Relaxed structures from a DFT study of an adatom of Ti on the S face on free-standing monolayer WSSe (Janus 2H)

They can include metastable forms and reference structures, such as a clean host or a free molecule. Learned potentials proposed many of the starting structures, and made any amorphous part.

A slab (S36Se36TiW36, charge +1, net moment 3 μB), relaxed in HSE06:
109
Lattice="19.3317 0 0 -9.6658 16.7417 0 0 0 19" pbc="T T F"
Se 3.225 1.861 7.117
Se 6.443 1.862 7.102
Se 9.666 1.861 7.093
Se 12.89 1.862 7.102
Se 16.108 1.862 7.117
Se -1.611 4.642 7.115
Se 1.611 4.642 7.116
Se 4.834 4.648 7.102
Se 14.498 4.648 7.102
Se 8.055 4.65 7.092
Se 11.277 4.651 7.092
Se -3.223 7.439 7.095
Se 0 7.434 7.1
Se 3.222 7.438 7.095
Se 6.445 7.44 7.093
Se 9.665 7.441 7.092
Se 12.886 7.44 7.093
Se -4.836 10.232 7.095
Se -1.612 10.231 7.093
Se 1.611 10.23 7.093
Se 4.834 10.231 7.095
Se 8.057 10.231 7.102
Se 11.274 10.232 7.102
Se -6.452 13.026 7.116
Se -3.228 13.025 7.1
Se 0 13.022 7.092
Se 3.227 13.024 7.1
Se 6.451 13.025 7.115
Se 9.666 13.018 7.117
Se -4.84 15.816 7.115
Se -1.612 15.813 7.095
Se 1.613 15.813 7.095
Se 4.84 15.816 7.115
Se 0 1.84 7.164
Se -8.072 15.821 7.164
Se 8.072 15.821 7.163
W 3.24 0.02 8.826
W 6.451 0.002 8.797
W 9.666 0.002 8.788
W 12.881 0.002 8.797
W 16.091 0.02 8.825
W 1.638 2.796 8.826
W 4.84 2.794 8.806
W 8.058 2.793 8.79
W 11.274 2.793 8.79
W 14.492 2.795 8.806
W 17.694 2.796 8.826
W 0 5.581 8.806
W 3.227 5.585 8.797
W 6.448 5.582 8.79
W 9.666 5.58 8.787
W 12.884 5.582 8.79
W 16.104 5.586 8.797
W -1.612 8.372 8.789
W 1.611 8.371 8.789
W 4.834 8.37 8.788
W 8.055 8.366 8.79
W 11.276 8.367 8.79
W 14.497 8.37 8.788
W -3.222 11.16 8.789
W 0 11.161 8.786
W 3.221 11.16 8.789
W 6.442 11.154 8.797
W 9.665 11.153 8.806
W 12.889 11.154 8.798
W 8.062 13.925 8.826
W 11.269 13.925 8.826
W -4.833 13.951 8.806
W -1.61 13.952 8.789
W 1.61 13.952 8.789
W 4.832 13.951 8.805
W 0 -0.001 8.88
S 6.458 1.864 10.324
S 9.666 1.861 10.316
S 12.874 1.864 10.324
S -1.623 4.673 10.335
S 1.622 4.672 10.334
S 4.843 4.66 10.324
S 8.058 4.652 10.316
S 11.273 4.653 10.316
S 14.489 4.661 10.324
S -3.225 7.448 10.318
S -0.001 7.449 10.32
S 3.224 7.447 10.318
S 6.444 7.44 10.316
S 9.665 7.436 10.316
S 12.887 7.441 10.316
S -4.829 10.225 10.318
S -1.61 10.232 10.314
S 1.609 10.232 10.314
S 4.827 10.225 10.318
S 8.05 10.217 10.324
S 11.28 10.217 10.324
S -6.43 13 10.335
S -3.215 13.017 10.32
S 0 13.02 10.314
S 3.214 13.017 10.319
S 6.429 13 10.334
S -4.808 15.81 10.335
S -1.603 15.811 10.318
S 1.604 15.811 10.318
S 4.808 15.81 10.334
S 0 1.927 10.368
S 3.248 1.874 10.354
S 16.085 1.875 10.354
S 9.665 12.992 10.354
S -7.997 15.778 10.369
S 7.997 15.778 10.367
Ti 19.33 -0.001 11.908

A slab (S36Se36TiW36), relaxed in HSE06:
109
Lattice="19.3317 0 0 -9.6658 16.7417 0 0 0 19" pbc="T T F"
Se 0.007 1.882 7.165
Se 3.222 1.861 7.187
Se 6.445 1.861 7.184
Se 9.665 1.861 7.184
Se 12.888 1.861 7.187
Se 16.104 1.882 7.165
Se 1.618 4.649 7.193
Se 14.492 4.649 7.193
Se -1.611 4.654 7.189
Se 4.836 4.657 7.187
Se 8.055 4.658 7.187
Se 11.275 4.656 7.187
Se -3.225 7.442 7.19
Se 0.003 7.442 7.19
Se 3.228 7.448 7.195
Se 12.883 7.448 7.195
Se 6.448 7.454 7.202
Se 9.662 7.454 7.202
Se -4.839 10.234 7.201
Se -1.611 10.23 7.192
Se 1.617 10.234 7.201
Se 4.846 10.251 7.221
Se 8.055 10.255 7.236
Se 11.265 10.251 7.221
Se -6.458 13.018 7.218
Se -3.224 13.017 7.192
Se 0.002 13.017 7.192
Se 3.236 13.018 7.218
Se -8.027 15.768 7.185
Se -4.826 15.805 7.19
Se -1.611 15.809 7.186
Se 1.605 15.805 7.19
Se 4.806 15.768 7.185
Se 6.512 13.075 7.347
Se 9.598 13.075 7.347
Se 8.055 15.77 7.303
W 0.045 0.042 8.848
W 16.066 0.042 8.848
W 3.231 0.002 8.879
W 6.448 0 8.88
W 9.663 0 8.88
W 12.88 0.002 8.88
W -1.611 2.792 8.87
W 1.62 2.791 8.886
W 4.837 2.794 8.879
W 8.055 2.794 8.877
W 11.274 2.794 8.879
W 14.49 2.791 8.886
W -3.223 5.58 8.883
W 0.002 5.58 8.883
W 3.226 5.584 8.885
W 6.445 5.583 8.885
W 9.666 5.582 8.885
W 12.884 5.584 8.885
W -4.832 8.369 8.889
W -1.611 8.368 8.884
W 1.611 8.369 8.889
W 4.831 8.371 8.898
W 8.055 8.373 8.907
W 11.279 8.371 8.898
W 6.439 11.144 8.946
W 9.672 11.144 8.946
W -6.437 11.159 8.909
W -3.219 11.158 8.888
W -0.003 11.158 8.888
W 3.215 11.159 8.909
W -4.825 13.948 8.892
W -1.611 13.95 8.882
W 1.604 13.948 8.892
W -8.026 13.956 8.943
W 4.805 13.956 8.943
W 8.055 14.034 9.154
S -0.004 1.878 10.447
S 3.237 1.862 10.406
S 6.448 1.863 10.403
S 9.663 1.863 10.403
S 12.873 1.862 10.406
S 16.115 1.878 10.446
S 8.055 4.649 10.408
S -1.611 4.65 10.403
S 1.617 4.655 10.408
S 4.836 4.65 10.409
S 11.275 4.65 10.409
S 14.494 4.655 10.408
S -3.22 7.437 10.411
S -0.002 7.437 10.411
S 3.219 7.437 10.417
S 6.441 7.432 10.422
S 9.67 7.432 10.422
S 12.891 7.437 10.417
S -4.819 10.223 10.422
S -1.611 10.226 10.413
S 1.598 10.223 10.422
S 4.811 10.211 10.445
S 11.3 10.211 10.445
S -6.407 13.015 10.444
S -3.213 13.019 10.414
S -0.009 13.019 10.414
S 3.185 13.015 10.444
S -8.051 15.839 10.419
S -4.825 15.816 10.41
S -1.611 15.812 10.407
S 1.604 15.816 10.41
S 4.83 15.839 10.419
S 8.055 10.209 10.464
S 6.354 12.971 10.488
S 9.757 12.971 10.488
Ti 17.721 0.021 10.906
S 8.056 14.858 11.835

A slab (S36Se36TiW36, charge -1, net moment 1 μB), relaxed in r2SCAN+rVV10:
109
Lattice="19.4011 0 0 -9.7005 16.8018 0 0 0 19" pbc="T T F"
Se 3.221 1.86 7.422
Se 6.468 1.867 7.41
Se 9.714 1.871 7.433
Se -0.056 1.973 7.424
Se 1.616 4.706 7.415
Se 4.85 4.669 7.413
Se 8.094 4.674 7.431
Se -0.012 7.473 7.438
Se 3.237 7.49 7.416
Se 6.478 7.478 7.437
Se -1.621 10.263 7.438
Se 1.62 10.275 7.428
Se 4.863 10.286 7.447
Se -3.232 13.051 7.434
Se 0.01 13.064 7.426
Se -8.012 15.761 7.415
Se -4.811 15.846 7.409
Se -1.593 15.858 7.411
Se 1.637 15.869 7.442
Se 12.952 1.872 7.486
Se -1.642 4.671 7.481
Se 11.327 4.67 7.46
Se 14.551 4.651 7.494
Se -3.245 7.461 7.467
Se 9.707 7.477 7.462
Se 12.93 7.466 7.474
Se -4.86 10.258 7.466
Se 8.098 10.284 7.49
Se 11.302 10.278 7.496
Se -6.474 13.041 7.481
Se 3.254 13.078 7.464
Se 4.895 15.876 7.547
Se 16.165 1.825 7.577
Se 6.501 13.106 7.552
Se 9.664 13.092 7.583
Se 8.202 15.939 7.823
W 0.395 0.215 9.14
W 4.854 2.801 9.108
W 8.08 2.797 9.119
W 1.584 2.875 9.124
W 0.008 5.622 9.145
W 3.244 5.628 9.113
W 6.463 5.599 9.121
W 9.7 5.601 9.147
W -1.617 8.409 9.146
W 1.616 8.409 9.123
W 4.847 8.405 9.128
W -3.225 11.195 9.145
W 0.001 11.2 9.128
W 3.225 11.195 9.142
W -4.823 13.996 9.141
W -1.608 13.995 9.12
W 1.608 13.996 9.14
W -6.415 16.733 9.117
W -3.201 16.796 9.107
W 0.001 16.796 9.124
W 11.309 2.802 9.156
W 14.535 2.81 9.221
W -1.645 2.851 9.22
W -3.239 5.617 9.185
W 12.928 5.603 9.174
W -4.85 8.4 9.168
W 8.081 8.394 9.16
W 11.317 8.396 9.175
W -6.454 11.187 9.185
W 6.451 11.183 9.184
W 9.702 11.186 9.224
W -8.046 13.957 9.22
W 4.82 13.985 9.22
W 3.206 16.797 9.179
W 16.09 0 9.34
W 8.048 13.946 9.346
S 3.234 1.864 10.616
S 6.463 1.863 10.637
S 4.846 4.662 10.639
S -1.606 15.862 10.649
S 9.679 1.86 10.66
S 12.892 1.867 10.714
S -1.608 4.734 10.718
S 1.646 4.72 10.664
S 8.07 4.658 10.655
S 11.3 4.665 10.688
S 14.537 4.694 10.723
S -3.226 7.49 10.697
S 0.01 7.487 10.668
S 3.233 7.478 10.653
S 6.451 7.452 10.663
S 9.691 7.454 10.69
S 12.934 7.467 10.702
S 4.821 10.239 10.681
S 8.065 10.234 10.717
S 11.335 10.244 10.725
S -4.824 10.262 10.697
S -1.605 10.274 10.671
S 1.607 10.262 10.662
S -6.398 13.041 10.716
S 3.182 13.039 10.698
S -3.208 13.066 10.666
S -0.009 13.062 10.66
S -4.784 15.866 10.658
S 1.576 15.857 10.678
S 16.143 1.914 10.782
S 0.025 2.037 10.787
S 6.376 12.967 10.771
S 9.732 13.03 10.785
S -7.899 15.801 10.79
S 4.71 15.842 10.769
S 7.582 15.593 11.174
Ti 9.497 16.667 11.591

A slab (S36Se36TiW36, charge -1, net moment 1 μB), relaxed in r2SCAN+rVV10:
109
Lattice="19.4011 0 0 -9.7005 16.8018 0 0 0 19" pbc="T T F"
Se 6.466 1.863 7.34
Se 9.704 1.864 7.34
Se 4.848 4.666 7.331
Se 8.084 4.665 7.327
Se 11.321 4.666 7.331
Se 3.229 7.467 7.34
Se 6.465 7.47 7.327
Se 9.704 7.47 7.327
Se 12.94 7.467 7.34
Se -4.848 10.269 7.346
Se 1.615 10.269 7.346
Se 4.849 10.273 7.34
Se 8.084 10.273 7.331
Se 11.32 10.273 7.34
Se -1.616 15.867 7.346
Se 0.014 1.875 7.384
Se 3.232 1.859 7.358
Se 12.937 1.859 7.359
Se 16.158 1.873 7.391
Se -1.618 4.614 7.415
Se 1.608 4.668 7.359
Se 14.56 4.668 7.36
Se -3.228 7.456 7.355
Se -0.005 7.456 7.354
Se -1.616 10.264 7.351
Se -6.473 13.079 7.353
Se -3.236 13.07 7.351
Se 0.004 13.07 7.351
Se 3.241 13.08 7.353
Se 6.462 13.077 7.359
Se 9.708 13.076 7.358
Se 8.084 15.849 7.376
Se -8.13 15.898 7.414
Se -4.861 15.869 7.353
Se 1.629 15.87 7.354
Se 4.896 15.899 7.415
W 4.859 2.807 9.042
W 8.084 2.802 9.031
W 11.31 2.808 9.042
W 3.243 5.603 9.042
W 6.47 5.603 9.025
W 9.698 5.604 9.025
W 12.925 5.604 9.042
W -4.847 8.403 9.044
W 1.614 8.403 9.044
W 4.851 8.401 9.03
W 8.084 8.399 9.025
W 11.317 8.401 9.031
W -6.463 11.204 9.044
W -3.232 11.202 9.046
W 0 11.202 9.046
W 3.231 11.204 9.043
W 6.47 11.193 9.042
W 9.699 11.193 9.042
W -1.616 14.001 9.046
W -3.233 16.798 9.044
W 0.001 16.798 9.044
W 3.252 0.011 9.067
W 12.917 0.012 9.068
W 16.265 0.042 9.096
W 19.305 0.049 9.094
W 17.791 2.7 9.098
W 1.656 2.818 9.07
W 14.511 2.821 9.071
W 0.014 5.608 9.067
W 16.152 5.609 9.069
W -1.616 8.4 9.053
W -4.85 14.002 9.053
W 1.618 14.002 9.053
W 4.851 13.988 9.066
W 8.086 13.963 9.071
W 11.318 13.986 9.066
S 3.276 1.875 10.593
S 6.477 1.87 10.566
S 9.691 1.87 10.566
S 12.892 1.876 10.594
S -1.616 4.647 10.576
S 1.644 4.696 10.591
S 4.866 4.676 10.567
S 8.084 4.671 10.555
S 11.302 4.677 10.567
S 14.523 4.698 10.593
S -3.235 7.48 10.589
S 0.003 7.479 10.588
S 3.241 7.474 10.566
S 6.47 7.467 10.555
S 9.698 7.467 10.555
S 12.928 7.475 10.566
S -4.849 10.269 10.576
S -1.616 10.271 10.577
S 1.617 10.269 10.575
S 4.849 10.26 10.566
S 8.084 10.252 10.567
S 11.32 10.259 10.566
S 6.454 13.032 10.591
S 9.716 13.031 10.592
S -6.458 13.062 10.587
S -3.231 13.067 10.577
S -0.002 13.067 10.577
S 3.226 13.062 10.587
S -8.104 15.882 10.571
S -4.838 15.865 10.588
S -1.616 15.868 10.576
S 1.605 15.865 10.589
S 4.869 15.881 10.573
S 0.156 1.956 10.787
S 16.01 1.958 10.792
S 8.085 15.692 10.783
Ti 17.782 0.938 11.673

A slab (S36Se36TiW36, charge -1, net moment 5 μB), relaxed in r2SCAN+rVV10:
109
Lattice="19.4011 0 0 -9.7005 16.8018 0 0 0 19" pbc="T T F"
Se 3.233 1.865 7.133
Se 6.462 1.87 7.124
Se 9.698 1.87 7.114
Se 12.931 1.871 7.113
Se 16.16 1.873 7.111
Se -1.614 4.668 7.119
Se 1.62 4.655 7.14
Se 4.85 4.665 7.124
Se 8.081 4.671 7.118
Se 11.315 4.671 7.11
Se 14.547 4.67 7.113
Se -3.232 7.468 7.116
Se 0.005 7.464 7.123
Se 3.235 7.466 7.124
Se 6.467 7.469 7.121
Se 9.698 7.471 7.118
Se 12.932 7.471 7.114
Se -4.849 10.27 7.113
Se -1.614 10.269 7.117
Se 1.621 10.268 7.118
Se 4.854 10.271 7.124
Se 8.087 10.272 7.124
Se 11.315 10.273 7.123
Se -6.469 13.071 7.127
Se -3.233 13.071 7.118
Se 0.003 13.069 7.117
Se 3.241 13.07 7.123
Se 6.481 13.075 7.14
Se 9.704 13.072 7.132
Se -8.085 15.871 7.135
Se -4.852 15.872 7.127
Se -1.616 15.87 7.113
Se 1.619 15.87 7.116
Se 4.854 15.869 7.12
Se -0.003 1.851 7.155
Se 8.101 15.884 7.157
W 6.478 -0.001 8.817
W 9.699 0 8.811
W 12.935 0.003 8.812
W 16.143 0.028 8.821
W 1.626 2.791 8.844
W 4.855 2.807 8.828
W 8.085 2.804 8.814
W 11.315 2.807 8.809
W 14.541 2.807 8.814
W 17.75 2.812 8.82
W -3.234 5.602 8.812
W -0.004 5.599 8.826
W 3.244 5.603 8.825
W 6.466 5.603 8.818
W 9.704 5.602 8.812
W 12.929 5.603 8.808
W -4.85 8.406 8.811
W -1.616 8.403 8.813
W 1.619 8.406 8.818
W 4.851 8.403 8.82
W 8.083 8.404 8.818
W 11.316 8.401 8.814
W -6.459 11.195 8.817
W -3.234 11.201 8.812
W 0.006 11.201 8.814
W 3.233 11.201 8.818
W 6.472 11.196 8.825
W 9.7 11.196 8.827
W -8.076 14 8.835
W -4.847 14.001 8.823
W -1.614 14.005 8.812
W 1.618 14.003 8.814
W 4.852 14.009 8.826
W 8.1 13.998 8.843
W -6.46 16.798 8.836
W -9.662 16.787 8.859
S 6.476 1.869 10.347
S 9.702 1.869 10.339
S 12.925 1.873 10.339
S 8.087 4.67 10.342
S 11.318 4.67 10.339
S 14.543 4.675 10.338
S -3.235 7.47 10.339
S 0 7.473 10.345
S 3.234 7.473 10.349
S 6.469 7.469 10.347
S 9.702 7.467 10.342
S 12.935 7.468 10.338
S -4.844 10.265 10.343
S -1.615 10.269 10.34
S 1.618 10.27 10.347
S 4.848 10.269 10.349
S 11.322 10.262 10.346
S -3.226 13.066 10.342
S 0.001 13.069 10.34
S 3.231 13.069 10.345
S -1.609 15.867 10.343
S 1.616 15.871 10.339
S -0.022 1.896 10.379
S 3.248 1.866 10.369
S 16.146 1.882 10.359
S -1.627 4.679 10.351
S 1.622 4.677 10.354
S 4.858 4.672 10.355
S 8.086 10.262 10.354
S -6.451 13.051 10.353
S 6.464 13.063 10.355
S 9.711 13.058 10.369
S -7.996 15.819 10.432
S -4.826 15.865 10.353
S 4.837 15.875 10.351
S 8.054 15.877 10.378
Ti -9.646 16.778 11.89

A slab (S36Se36TiW36, charge -1, net moment 3 μB), relaxed in r2SCAN+rVV10:
109
Lattice="19.4011 0 0 -9.7005 16.8018 0 0 0 19" pbc="T T F"
Se -0.001 1.855 7.138
Se 3.234 1.865 7.127
Se 6.465 1.869 7.113
Se 9.697 1.87 7.109
Se 12.929 1.868 7.116
Se 16.169 1.863 7.127
Se -1.615 4.665 7.115
Se 1.616 4.666 7.122
Se 4.85 4.669 7.113
Se 8.082 4.669 7.113
Se 11.315 4.67 7.107
Se 14.552 4.669 7.114
Se -3.233 7.468 7.112
Se 0.002 7.467 7.115
Se 3.235 7.47 7.122
Se 6.47 7.469 7.127
Se 9.696 7.468 7.122
Se 12.933 7.469 7.115
Se -4.853 10.27 7.112
Se -1.617 10.268 7.112
Se 1.621 10.269 7.115
Se 4.86 10.276 7.138
Se 8.081 10.266 7.113
Se 11.309 10.275 7.132
Se -6.476 13.073 7.132
Se -3.235 13.069 7.115
Se 0 13.067 7.113
Se 3.238 13.07 7.126
Se 9.689 13.076 7.148
Se -8.083 15.872 7.113
Se -4.853 15.873 7.122
Se -1.619 15.871 7.106
Se 1.614 15.873 7.116
Se 4.844 15.873 7.103
Se 6.484 13.077 7.153
Se 8.085 15.85 7.153
W 6.476 0.003 8.811
W 9.689 0.005 8.807
W 12.937 -0.001 8.814
W -1.62 2.809 8.825
W 1.62 2.804 8.821
W 4.856 2.809 8.814
W 8.084 2.801 8.81
W 11.308 2.809 8.807
W 14.546 2.807 8.812
W -3.228 5.602 8.81
W -0.006 5.603 8.814
W 3.24 5.598 8.817
W 6.463 5.593 8.815
W 9.703 5.593 8.811
W 12.929 5.598 8.809
W -4.847 8.406 8.809
W -1.616 8.401 8.811
W 1.612 8.407 8.814
W 4.85 8.398 8.821
W 8.086 8.409 8.825
W 11.319 8.395 8.815
W -6.458 11.197 8.823
W -3.236 11.197 8.809
W 0.002 11.197 8.81
W 3.225 11.201 8.824
W 6.495 11.185 8.839
W 9.676 11.184 8.832
W -8.08 14.032 8.832
W -4.843 14.005 8.815
W -1.616 14.009 8.809
W 1.609 14.004 8.812
W 4.838 14.037 8.821
W -9.672 16.787 8.839
W -6.472 16.798 8.824
W 6.431 16.796 8.821
W 8.098 13.994 8.869
S 0.002 1.875 10.349
S 3.242 1.871 10.345
S 6.47 1.868 10.34
S 9.698 1.869 10.338
S 12.924 1.873 10.336
S 16.157 1.876 10.343
S -1.619 4.675 10.347
S 1.616 4.673 10.343
S 4.851 4.668 10.348
S 8.085 4.665 10.34
S 11.317 4.667 10.342
S 14.55 4.673 10.338
S -3.234 7.469 10.338
S -0.002 7.469 10.342
S 3.229 7.467 10.343
S 6.469 7.46 10.345
S 9.702 7.458 10.343
S 12.939 7.464 10.338
S -4.843 10.265 10.345
S -1.617 10.269 10.338
S 1.61 10.267 10.347
S 4.845 10.263 10.349
S 11.325 10.256 10.345
S -6.452 13.069 10.345
S -3.228 13.067 10.338
S -0.004 13.068 10.337
S 3.221 13.074 10.343
S -4.84 15.873 10.343
S -1.616 15.87 10.341
S 1.607 15.875 10.336
S 8.085 10.251 10.381
S 9.775 13.026 10.404
S 6.431 13.064 10.379
S -8.068 15.876 10.38
S 4.83 15.881 10.367
S 8.07 15.902 10.379
Ti 8.134 13.972 11.897

A slab (S36Se36TiW36, charge -1, net moment 1 μB), relaxed in r2SCAN+rVV10:
109
Lattice="19.4011 0 0 -9.7005 16.8018 0 0 0 19" pbc="T T F"
Se 6.468 1.867 7.146
Se 9.702 1.867 7.146
Se -1.616 4.668 7.138
Se 1.619 4.668 7.145
Se 4.852 4.667 7.137
Se 8.085 4.668 7.146
Se 11.318 4.667 7.137
Se 14.551 4.668 7.145
Se -3.234 7.467 7.143
Se 0.002 7.467 7.144
Se 3.234 7.466 7.146
Se 12.935 7.466 7.145
Se -4.848 10.267 7.139
Se -1.616 10.269 7.144
Se 1.616 10.267 7.139
Se 8.084 10.257 7.139
Se -3.231 13.068 7.145
Se 0 13.068 7.145
Se -8.074 15.874 7.136
Se -1.616 15.869 7.137
Se 4.843 15.873 7.138
Se 0 1.867 7.159
Se 3.237 1.866 7.152
Se 12.933 1.866 7.152
Se 16.17 1.867 7.16
Se 6.47 7.466 7.153
Se 9.699 7.466 7.152
Se 4.849 10.268 7.16
Se 11.319 10.269 7.159
Se -6.466 13.067 7.159
Se 3.234 13.066 7.16
Se 6.471 13.069 7.199
Se 9.698 13.069 7.197
Se -4.849 15.871 7.151
Se 1.617 15.871 7.152
Se 8.085 15.863 7.197
W 1.621 2.808 8.845
W 4.855 2.812 8.841
W 8.085 2.801 8.84
W 11.315 2.812 8.841
W 14.548 2.808 8.846
W -3.225 5.598 8.839
W -0.007 5.598 8.839
W 3.243 5.596 8.839
W 6.46 5.592 8.842
W 9.71 5.592 8.842
W 12.927 5.595 8.839
W -4.847 8.408 8.839
W -1.616 8.401 8.837
W 1.616 8.408 8.84
W 4.846 8.394 8.846
W 11.323 8.394 8.846
W -6.45 11.191 8.85
W -3.238 11.195 8.839
W 0.006 11.195 8.84
W -4.841 14.001 8.845
W -1.616 14.011 8.839
W 1.609 14.001 8.846
W -3.221 16.799 8.841
W -0.011 16.799 8.841
W 0.056 0.004 8.862
W 16.115 0.004 8.863
W -1.616 2.82 8.85
W 8.085 8.409 8.852
W 3.217 11.191 8.851
W 6.49 11.152 8.863
W 9.679 11.152 8.863
W -8.052 14.047 8.861
W 4.82 14.046 8.863
W 8.085 14 8.896
W -6.473 16.798 8.85
W 3.242 16.798 8.851
S 0.007 1.886 10.374
S 3.242 1.874 10.368
S 6.469 1.867 10.366
S 9.7 1.868 10.366
S 12.927 1.874 10.369
S 16.162 1.887 10.374
S -1.616 4.679 10.376
S 1.619 4.675 10.367
S 4.85 4.667 10.374
S 8.085 4.666 10.366
S 11.319 4.668 10.373
S 14.55 4.675 10.366
S -3.232 7.468 10.363
S 0 7.468 10.364
S 3.228 7.461 10.367
S 6.466 7.457 10.369
S 9.704 7.457 10.369
S 12.942 7.462 10.366
S 8.085 10.242 10.407
S -4.839 10.262 10.375
S -1.616 10.267 10.364
S 1.607 10.262 10.376
S 4.836 10.252 10.376
S 11.333 10.252 10.375
S 6.413 13.037 10.386
S 9.758 13.036 10.387
S -6.446 13.064 10.373
S -3.225 13.065 10.366
S -0.008 13.065 10.367
S 3.213 13.064 10.375
S -8.06 15.881 10.406
S -4.839 15.872 10.368
S -1.616 15.867 10.373
S 1.608 15.872 10.369
S 4.829 15.881 10.407
S 8.085 15.931 10.387
Ti 8.087 14.001 11.864

A slab (S36Se36TiW36, charge -2), relaxed in r2SCAN+rVV10:
109
Lattice="19.4011 0 0 -9.7005 16.8018 0 0 0 19" pbc="T T F"
Se 1.612 4.718 7.445
Se -4.806 15.837 7.441
Se -1.592 15.856 7.449
Se 3.199 1.847 7.47
Se 6.454 1.861 7.451
Se 9.707 1.867 7.471
Se 12.944 1.867 7.528
Se -0.088 1.995 7.48
Se -1.649 4.701 7.495
Se 4.839 4.659 7.453
Se 8.083 4.667 7.468
Se 11.318 4.665 7.494
Se 14.542 4.652 7.528
Se -3.247 7.467 7.494
Se -0.01 7.48 7.47
Se 3.236 7.494 7.452
Se 6.47 7.474 7.473
Se 9.699 7.471 7.495
Se 12.926 7.463 7.5
Se -4.857 10.255 7.494
Se -1.617 10.266 7.467
Se 1.622 10.28 7.464
Se 4.862 10.288 7.487
Se 8.089 10.278 7.531
Se 11.299 10.269 7.529
Se -6.454 13.023 7.496
Se -3.226 13.05 7.467
Se 0.015 13.064 7.462
Se 3.261 13.082 7.513
Se -8.014 15.727 7.476
Se 1.639 15.866 7.484
Se 16.152 1.829 7.618
Se 6.505 13.113 7.602
Se 9.661 13.076 7.621
Se 4.905 15.876 7.599
Se 8.256 15.969 7.953
W 3.233 5.636 9.147
W -3.201 16.783 9.144
W 0.496 0.281 9.226
W 4.836 2.792 9.151
W 8.072 2.791 9.154
W 11.299 2.802 9.192
W 1.581 2.899 9.154
W -3.239 5.628 9.212
W -0.001 5.631 9.176
W 6.454 5.595 9.156
W 9.691 5.596 9.18
W 12.919 5.607 9.204
W -1.617 8.415 9.174
W 1.617 8.417 9.157
W 4.844 8.405 9.166
W 8.076 8.385 9.195
W 11.315 8.385 9.204
W 14.547 8.398 9.195
W -6.445 11.182 9.212
W -3.22 11.193 9.173
W 0.002 11.201 9.163
W 3.223 11.194 9.182
W 6.443 11.184 9.226
W -4.822 13.984 9.174
W -1.602 13.992 9.155
W 1.606 13.995 9.181
W -6.395 16.719 9.151
W 0 16.794 9.163
W 3.204 16.79 9.223
W 14.527 2.812 9.258
W 17.699 2.915 9.26
W 9.7 11.177 9.26
W 11.377 13.874 9.261
W 4.825 13.987 9.272
W 16.074 0.023 9.396
W 8.06 13.914 9.4
S 3.223 1.858 10.664
S 6.454 1.855 10.671
S 9.672 1.858 10.696
S 12.882 1.868 10.749
S 1.638 4.731 10.701
S 4.834 4.66 10.673
S 8.061 4.653 10.689
S 11.294 4.666 10.72
S 14.53 4.705 10.75
S 6.446 7.447 10.699
S 9.688 7.448 10.721
S -3.229 7.498 10.724
S 0.007 7.496 10.698
S 3.228 7.482 10.69
S 12.933 7.467 10.732
S 4.817 10.237 10.722
S -4.82 10.256 10.723
S -1.605 10.274 10.704
S 1.604 10.264 10.7
S 3.18 13.037 10.74
S -3.204 13.059 10.697
S -0.009 13.058 10.698
S -4.78 15.853 10.699
S -1.606 15.856 10.687
S 1.573 15.855 10.719
S 16.125 1.936 10.828
S -0.031 2.09 10.825
S -1.622 4.774 10.766
S 8.06 10.224 10.751
S 11.341 10.231 10.752
S -6.375 13.009 10.765
S 6.376 12.962 10.823
S 9.741 13 10.83
S -7.892 15.729 10.828
S 4.709 15.844 10.822
S 7.632 15.614 11.19
Ti 9.559 16.712 11.559
